Relaxed point defects in FeMn4Cr7N12 (P4mm)

Each is one defect in a periodic cell, named by the atoms that it adds and removes. Nearby atoms may have rearranged, and its site needn't be the most stable one. Unless it was free, the lattice is the bulk crystal's, which may come from another functional.

One N vacancy (Cr56Fe8Mn32N95, net moment 0.4 μB), relaxed in r2SCAN:
191
Lattice="0 0 25.2187 5.8804 -5.8804 -25.2187 14.6583 -2.9829 -25.2187" pbc="T T T"
Mn 16.139 -7.382 -39.87
N 16.139 -7.383 -37.772
Mn 16.139 -7.383 -35.671
N 16.139 -7.382 -33.588
Cr 14.669 -5.912 -33.568
Cr 16.14 -7.382 -31.477
N 11.74 -5.902 -31.525
N 14.669 -5.912 -31.52
N 13.212 -7.372 -29.41
N 16.139 -7.382 -29.407
N 19.068 -7.396 -29.41
Cr 11.737 -5.904 -29.382
Cr 14.669 -5.912 -29.384
N 16.126 -4.453 -29.41
N 8.806 -5.887 -27.388
N 11.739 -5.902 -27.361
N 14.669 -5.912 -27.351
Cr 16.136 -7.386 -27.285
Cr 13.202 -4.439 -27.285
N 16.172 -7.349 -25.218
Fe 11.709 -5.932 -25.214
Fe 14.669 -5.912 -25.234
Fe 8.729 -5.81 -25.225
N 13.166 -4.475 -25.218
Fe 14.63 -3.011 -25.228
Mn 16.141 -7.38 -23.092
Mn 10.263 -4.441 -23.076
Mn 13.197 -4.444 -23.092
N 5.893 -5.868 -23.004
N 8.786 -5.868 -22.991
N 11.743 -5.898 -23.005
N 14.669 -5.912 -23.02
N 17.595 -5.927 -23.005
Cr 5.884 -5.877 -20.959
Cr 8.812 -5.893 -20.957
Cr 11.739 -5.903 -20.964
Cr 14.669 -5.912 -20.972
Cr 11.729 -2.972 -20.972
N 13.211 -7.372 -20.901
N 16.138 -7.383 -20.911
N 19.068 -7.394 -20.901
N 16.127 -4.453 -20.901
N 7.34 -4.421 -20.873
N 10.27 -4.43 -20.901
N 13.2 -4.442 -20.911
Mn 13.21 -7.371 -18.852
Mn 16.139 -7.383 -18.857
Mn 4.41 -4.41 -18.852
Mn 10.27 -4.432 -18.852
Mn 13.199 -4.442 -18.857
N 8.809 -5.89 -18.824
N 11.739 -5.902 -18.83
N 14.669 -5.912 -18.834
Mn 7.34 -4.421 -18.841
N 8.8 -2.961 -18.826
N 11.729 -2.972 -18.834
N 14.658 -2.984 -18.826
N 13.21 -7.371 -16.755
N 16.139 -7.382 -16.755
Cr 8.811 -5.892 -16.753
Cr 11.739 -5.902 -16.755
Cr 14.669 -5.912 -16.757
N 4.41 -4.411 -16.755
N 7.34 -4.421 -16.76
N 10.27 -4.431 -16.755
N 13.199 -4.443 -16.755
Cr 8.8 -2.961 -16.755
Cr 11.729 -2.972 -16.757
Cr 14.657 -2.984 -16.755
N 8.808 -5.89 -14.65
N 11.74 -5.902 -14.651
N 14.669 -5.912 -14.652
Mn 4.411 -4.41 -14.651
Mn 7.34 -4.421 -14.651
Mn 10.269 -4.432 -14.651
Mn 13.199 -4.443 -14.652
N 5.871 -2.952 -14.65
N 8.8 -2.961 -14.65
N 11.729 -2.972 -14.652
N 14.658 -2.984 -14.65
Cr 8.81 -5.891 -12.552
Cr 11.74 -5.901 -12.552
Cr 14.669 -5.912 -12.552
N 4.41 -4.411 -12.553
N 7.34 -4.421 -12.553
N 10.27 -4.431 -12.553
N 13.199 -4.442 -12.554
Cr 5.87 -2.951 -12.552
Cr 8.799 -2.962 -12.552
Cr 11.729 -2.972 -12.552
Cr 2.94 -2.941 -12.552
N 7.329 -1.491 -12.553
N 8.809 -5.891 -10.481
N 11.74 -5.901 -10.479
N 14.669 -5.912 -10.477
Mn 4.41 -4.41 -10.453
Mn 7.34 -4.421 -10.454
Mn 10.269 -4.432 -10.453
Mn 13.199 -4.442 -10.453
N 5.87 -2.951 -10.481
N 8.8 -2.961 -10.478
N 11.729 -2.972 -10.477
N 14.658 -2.984 -10.478
N 2.94 -2.941 -10.479
Mn 7.329 -1.491 -10.453
Cr 8.81 -5.891 -8.355
Cr 11.739 -5.902 -8.35
N 4.41 -4.411 -8.371
N 7.34 -4.421 -8.369
N 10.27 -4.431 -8.371
N 13.199 -4.443 -8.369
Cr 5.869 -2.951 -8.355
Cr 8.8 -2.961 -8.35
Cr 14.657 -2.984 -8.35
Cr 2.941 -2.939 -8.35
N 4.4 -1.481 -8.378
N 7.33 -1.491 -8.371
Cr 11.729 -2.972 -8.35
N 8.809 -5.891 -6.315
Cr 4.41 -4.409 -6.258
Cr 7.34 -4.421 -6.269
Cr 10.27 -4.433 -6.258
Cr 13.198 -4.443 -6.258
N 5.87 -2.951 -6.315
N 8.799 -2.961 -6.302
N 11.729 -2.972 -6.302
N 2.94 -2.94 -6.306
Cr 1.471 -1.47 -6.258
Cr 4.4 -1.481 -6.263
Cr 7.328 -1.491 -6.258
Cr 8.816 -5.897 -4.179
N 7.34 -4.421 -4.187
N 10.269 -4.429 -4.191
N 13.199 -4.443 -4.188
Cr 8.802 -2.959 -4.17
Cr 11.729 -2.972 -4.165
Cr 14.656 -2.985 -4.17
Cr 2.942 -2.938 -4.164
Cr 5.863 -2.945 -4.179
N 4.4 -1.481 -4.202
N 5.874 -2.955 -2.169
N 5.887 -5.874 -2.133
Cr 4.416 -4.398 -2.063
Cr 7.34 -4.421 -2.13
Cr 10.264 -4.444 -2.063
N 8.793 -2.968 -2.133
N 11.729 -2.972 -2.133
N 2.941 -2.94 -2.143
Cr 1.482 -1.464 -2.063
Cr 7.317 -1.497 -2.063
Cr 4.4 -1.481 -2.034
N 4.557 -4.438 -0.001
N 10.123 -4.404 -0.001
Fe 5.95 -3.032 -0.006
Fe 11.729 -2.972 -0.015
Fe 2.97 -2.91 0.005
Fe 8.828 -2.933 -0.01
N 7.357 -1.638 -0.001
N 4.4 -1.481 0.008
N 1.443 -1.324 -0.001
Mn 4.417 -4.401 2.143
Mn 1.479 -1.464 2.143
Mn 4.4 -1.481 2.099
Mn 7.32 -1.498 2.143
Mn 7.34 -4.421 2.179
N 5.893 -2.974 2.228
N 8.786 -2.974 2.215
N 11.729 -2.972 2.199
Cr 8.796 -2.965 4.26
Cr 2.941 -2.939 4.255
Cr 5.867 -2.948 4.262
N 4.4 -1.481 4.323
N 5.871 -2.952 6.395
N 2.941 -2.94 6.389
Mn 1.47 -1.471 6.367
Mn 4.4 -1.481 6.368
Cr 5.869 -2.95 8.466
Cr 2.94 -2.94 8.463
N 1.47 -1.471 8.464
N 4.4 -1.481 8.46
N 2.94 -2.94 10.567
Mn 1.47 -1.47 10.568
Mn 4.4 -1.481 10.569
Mn 7.329 -1.492 10.568
N 1.47 -1.47 12.666
N 4.4 -1.481 12.669
Cr 0 0 12.667
Mn 1.47 -1.47 14.765
Mn 4.4 -1.481 14.762
N 1.469 -1.47 16.847
N 0 0 18.916
